Relaxed surfaces of CHfTa (P3m1)

Miller indices refer to the conventional cell with roughly a = 3.2 Å, c = 5.1 Å. A slab's termination, or an adsorbate's site, needn't be the most stable one. Unless it was free, the lattice is the bulk crystal's, which may come from another functional.

A (0001) slab (3 C, 3 Hf and 3 Ta atoms, net moment 1.5 μB), relaxed in r2SCAN with the first 3 atoms held:
9
Lattice="3.1763 0 0 -1.5882 2.7508 0 0 0 27.7962" pbc="T T F"
Ta 1.588 0.917 12.619
C 0 0 13.829
Hf 0 1.834 15.177
Ta 1.588 0.917 7.556
C 0 0 8.691
Hf 0 1.834 10.058
Ta 1.588 0.917 17.753
C 0 0 18.967
Hf 0 1.834 20.249

A (01-11) slab (5 C, 5 Hf and 5 Ta atoms, net moment 1.1 μB), relaxed in r2SCAN with the first 3 atoms held:
15
Lattice="3.1763 0 0 -1.5882 5.8115 0 0 0 25.0973" pbc="T T F"
Ta 1.588 1.107 12.346
C 0 2.606 12.581
Hf 1.588 4.228 12.751
Ta 0 4.364 7.713
C 1.588 5.756 7.676
Hf 1.588 1.553 7.917
Ta 1.588 5.604 9.966
C 1.588 1.301 10.153
Hf 0 2.897 10.313
Ta 0 2.417 14.791
C 1.588 3.929 14.98
Hf 0 5.586 15.139
Ta 1.588 3.767 17.095
C 0 5.213 17.461
Hf 0 0.988 17.559

A (01-12) slab (6 C, 6 Hf and 6 Ta atoms, net moment 1.1 μB), relaxed in r2SCAN with the first 6 atoms held:
18
Lattice="3.1763 0 0 0 7.5149 0 0 0 24.9925" pbc="T T F"
Hf 1.588 5.619 11.248
C 0 4.029 11.61
Ta 1.588 2.534 11.871
Hf 0 0.118 13.122
C 1.588 6.043 13.484
Ta 0 4.548 13.745
Hf 1.588 1.541 7.579
C 0 7.495 7.811
Ta 1.588 6.152 8.285
Hf 0 3.611 9.397
C 1.588 2.031 9.727
Ta 0 0.549 10.038
Hf 1.588 2.173 14.929
C 0 0.555 15.306
Ta 1.588 6.555 15.575
Hf 0 4.105 16.856
C 1.588 2.528 17.245
Ta 0 1.057 17.316

A (01-13) slab (8 C, 8 Hf and 8 Ta atoms, net moment 2.6 μB), relaxed in r2SCAN with the first 9 atoms held:
24
Lattice="3.1763 0 0 -1.5882 9.7112 0 0 0 26.3572" pbc="T T F"
C 0 4.676 11.062
Ta 1.588 3.26 11.607
Hf 0 8.504 11.85
C 1.588 7.014 12.512
Ta 0 5.597 13.057
Hf 0 1.13 13.3
C 0 9.352 13.962
Ta 1.588 7.935 14.507
Hf 1.588 3.468 14.75
Hf 1.588 1.418 7.595
C 1.588 9.66 8.139
Ta 0 8.43 8.858
Hf 0 3.819 8.983
C 1.588 2.36 9.603
Ta 0 0.963 10.198
Hf 1.588 6.178 10.431
C 0 1.963 15.411
Ta 1.588 0.544 15.934
Hf 0 5.827 16.133
C 1.588 4.301 16.822
Ta 0 2.908 17.339
Hf 1.588 8.11 17.631
C 0 6.654 18.324
Ta 1.588 5.237 18.687
